Relaxed structures from a DFT study of the aqueous equilibrium [Cu(H2PO4)(H2O)4]⁺ + H2PO4⁻ ⇌ [Cu(H2PO4)2(H2O)3] + H2O; ligand, in any protonation state: phosphate

They can include metastable forms and fragments. Learned potentials proposed many of the starting structures.

A dissolved species (1 Cu, 10 H, 11 O and 2 P atoms, doublet), relaxed in B3LYP-D4 in a continuum of water:
24
pbc="F F F"
Cu -0.871 -0.93 0.07
O -1.359 0.553 1.256
P -0.464 1.788 1.301
O -0.906 2.725 2.499
O 1.004 1.511 1.452
O -0.765 2.684 0.015
O -0.11 0.331 -1.269
P 1.321 0.189 -1.804
O 2.297 0.899 -0.78
O 1.455 1.038 -3.146
O 1.728 -1.213 -2.121
O 0.978 -1.322 1.393
O -2.14 -2.129 1.102
O -0.445 -2.455 -1.158
H -2.687 -2.719 0.556
H 1.224 -0.395 1.593
H 0.415 -2.205 -1.6
H 1.856 1.174 0.084
H -0.653 2.124 -0.786
H -0.283 -3.29 -0.688
H -2.761 -1.626 1.655
H 1.728 -1.678 0.892
H 1.292 1.992 -3.044
H -1.852 2.953 2.529

A dissolved species (1 Cu, 10 H, 11 O and 2 P atoms, doublet), relaxed in B3LYP-D4 in a continuum of water:
24
pbc="F F F"
Cu -0.868 -0.885 0.107
O -1.324 0.585 1.321
P -0.43 1.822 1.356
O -0.848 2.748 2.571
O 1.041 1.546 1.473
O -0.761 2.728 0.084
O -0.13 0.388 -1.233
P 1.295 0.252 -1.788
O 2.297 0.918 -0.768
O 1.449 1.239 -3.033
O 1.669 -1.152 -2.147
O 1.009 -1.292 1.391
O -2.111 -2.095 1.157
O -0.475 -2.396 -1.15
H -2.678 -2.672 0.618
H 1.26 -0.367 1.594
H 0.374 -2.136 -1.609
H 1.868 1.21 0.097
H -0.662 2.175 -0.724
H -0.3 -3.236 -0.695
H -2.713 -1.598 1.736
H 1.752 -1.646 0.877
H 1.078 0.896 -3.864
H -1.794 2.969 2.626

A dissolved species (1 Cu, 10 H, 11 O and 2 P atoms, doublet), relaxed in B3LYP-D4 in a continuum of water:
24
pbc="F F F"
Cu -0.925 -0.86 -0.011
O -1.326 0.641 1.191
P -0.361 1.822 1.236
O -0.737 2.77 2.449
O 1.091 1.463 1.365
O -0.627 2.748 -0.036
O -0.123 0.372 -1.343
P 1.286 0.164 -1.914
O 2.322 0.775 -0.885
O 1.44 1.057 -3.225
O 1.602 -1.245 -2.291
O 0.972 -1.359 1.236
O -2.28 -1.978 0.988
O -0.603 -2.39 -1.271
H -2.401 -1.693 1.91
H 0.725 -1.811 2.057
H 0.257 -2.176 -1.731
H 1.911 1.077 -0.017
H -0.562 2.191 -0.844
H -0.47 -3.239 -0.817
H -2.083 -2.93 1.026
H 1.209 -0.447 1.508
H 1.355 2.015 -3.079
H -1.672 3.035 2.497

A dissolved species (1 Cu, 10 H, 11 O and 2 P atoms, doublet), relaxed in B3LYP-D4 in a continuum of water:
24
pbc="F F F"
Cu -0.857 -0.905 0.025
O -1.306 0.596 1.207
P -0.373 1.803 1.246
O -0.778 2.751 2.449
O 1.087 1.483 1.383
O -0.659 2.711 -0.036
O -0.083 0.336 -1.318
P 1.333 0.159 -1.882
O 2.35 0.8 -0.851
O 1.473 1.048 -3.198
O 1.684 -1.244 -2.25
O 1.042 -1.339 1.286
O -2.108 -2.085 1.095
O -0.492 -2.438 -1.215
H -2.671 -2.675 0.566
H 0.791 -1.785 2.109
H 0.36 -2.206 -1.68
H 1.925 1.102 0.01
H -0.572 2.149 -0.839
H -0.332 -3.276 -0.749
H -2.713 -1.574 1.659
H 1.254 -0.418 1.55
H 1.366 2.005 -3.056
H -1.718 3.002 2.488

A dissolved species (1 Cu, 12 H, 12 O and 2 P atoms, doublet), relaxed in B3LYP-D4 in a continuum of water:
27
pbc="F F F"
Cu 0.099 1.1 -0.104
O 0.928 0.09 -1.593
P 0.831 -1.428 -1.624
O 1.436 -1.976 -2.984
O -0.555 -1.991 -1.482
O 1.82 -2.029 -0.524
O 0.35 -0.447 1.156
P -0.801 -1.108 1.92
O -1.437 -2.224 0.994
O -0.204 -1.918 3.159
O -1.816 -0.157 2.467
O -2.048 0.391 -1.057
O 2.141 2.058 0.469
O -0.886 2.09 1.359
O -0.197 2.722 -1.338
H 2.308 -1.616 -3.224
H 1.594 -1.62 0.344
H -1.125 -2.191 0.036
H 0.392 -2.649 2.919
H -1.744 -0.5 -1.329
H -2.717 0.227 -0.375
H 2.168 2.319 1.403
H 2.854 1.406 0.378
H -1.372 1.387 1.876
H -1.562 2.693 1.011
H -0.985 2.546 -1.88
H 0.53 2.826 -1.975

A dissolved species with 12 outer waters (1 Cu, 36 H, 24 O and 2 P atoms, doublet), relaxed in B3LYP-D4 in a continuum of water:
63
pbc="F F F"
Cu 0.169 0.54 0.458
O 0.609 -0.05 -1.363
P 0.062 -1.197 -2.214
O -0.16 -0.696 -3.689
O -1.241 -1.784 -1.736
O 1.191 -2.298 -2.335
O 0.325 -1.295 1.162
P -0.818 -2.139 1.738
O -1.525 -2.906 0.555
O -0.222 -3.262 2.663
O -1.801 -1.328 2.546
O -3.286 -0.005 -1.47
O 2.286 1.182 1.065
O -0.575 1.075 2.281
O -0.346 2.347 -0.286
H 0.617 -0.193 -4.111
H 1.709 -2.437 -1.471
H -1.409 -2.47 -0.359
H 0.517 -3.822 2.245
H -2.586 -0.696 -1.554
H -3.427 0.11 -0.495
H 2.314 1.173 2.05
H 3.001 0.589 0.742
H -1.09 0.282 2.577
H -1.235 1.811 2.195
H -0.81 2.228 -1.172
H 0.483 2.865 -0.461
O 2.876 1.133 -2.252
H 2.834 2.039 -1.886
H 2.047 0.714 -1.908
O 4.127 -0.368 -0.301
H 3.875 0.157 -1.1
H 5.09 -0.293 -0.216
O 1.745 -4.614 1.603
H 1.444 -5.36 1.06
H 2.139 -3.971 0.967
O 1.789 1.129 3.755
H 0.864 1.199 3.432
H 1.942 1.937 4.268
O -1.747 1.987 -2.498
H -2.367 1.295 -2.147
H -1.215 1.518 -3.161
O -3.664 0.338 1.212
H -3.048 -0.268 1.68
H -3.312 1.235 1.378
O 1.848 0.603 -4.725
H 1.556 1.403 -5.189
H 2.317 0.924 -3.914
O -2.372 2.902 1.501
H -1.739 3.032 0.762
H -2.546 3.778 1.878
O 2.415 -2.499 -0.041
H 1.704 -2.023 0.458
H 3.154 -1.85 -0.103
O 2.161 3.327 -0.566
H 2.373 2.688 0.159
H 2.466 4.196 -0.265
O -5.584 -0.739 -2.779
H -4.756 -0.461 -2.316
H -5.733 -0.056 -3.45
O -1.562 -1.075 5.291
H -1.654 -1.173 4.316
H -2.221 -0.407 5.531

A dissolved species with 12 outer waters (1 Cu, 34 H, 23 O and 2 P atoms, doublet), relaxed in B3LYP-D4 in a continuum of water:
60
pbc="F F F"
Cu -0.342 -0.439 -0.69
O -1.617 0.93 -0.027
P -1.199 2.402 0.048
O -2.34 3.258 0.674
O 0.133 2.604 0.74
O -1.135 2.983 -1.439
O 0.517 0.918 -1.885
P 2.016 1.247 -1.886
O 2.336 2.091 -0.587
O 2.326 2.193 -3.108
O 2.898 0.032 -1.973
O 0.803 -0.125 1.277
O -1.612 -1.934 -0.24
O 0.949 -1.805 -1.394
H -2.06 -2.26 -1.077
H 0.742 0.849 1.339
H 1.757 -1.302 -1.666
H 1.516 2.347 -0.058
H -0.599 2.339 -1.966
H 1.265 -2.463 -0.706
H -2.308 -1.608 0.389
H 1.762 -0.343 1.149
H 1.864 3.091 -3.046
H -2.805 2.878 1.525
O 1.044 4.481 -2.842
H 0.315 4.288 -2.224
H 1.587 5.147 -2.389
O -0.631 -1.163 3.309
H -0.085 -1.353 4.087
H -0.015 -0.785 2.628
O -1.522 1.392 4.258
H -1.269 0.5 3.939
H -0.765 1.976 4.004
O 1.898 -3.384 0.512
H 1.086 -3.523 1.072
H 2.21 -4.267 0.26
O -2.587 -2.683 -2.586
H -1.754 -2.741 -3.114
H -2.976 -3.571 -2.622
O 3.334 -0.953 0.717
H 3.35 -0.639 -0.21
H 3.011 -1.876 0.66
O -0.073 -2.675 -3.78
H 0.195 -3.587 -3.972
H 0.316 -2.474 -2.895
O -0.484 -3.551 1.756
H -0.922 -3.156 0.973
H -0.551 -2.833 2.421
O -3.489 2.353 2.738
H -4.031 1.592 2.473
H -2.777 1.966 3.328
O -3.047 -0.707 1.682
H -2.658 0.077 1.237
H -2.422 -0.897 2.406
O 2.44 -1.231 -4.557
H 2.653 -0.807 -3.701
H 1.585 -1.674 -4.4
O 0.449 3.098 3.398
H 0.364 2.949 2.425
H 1.354 2.827 3.617
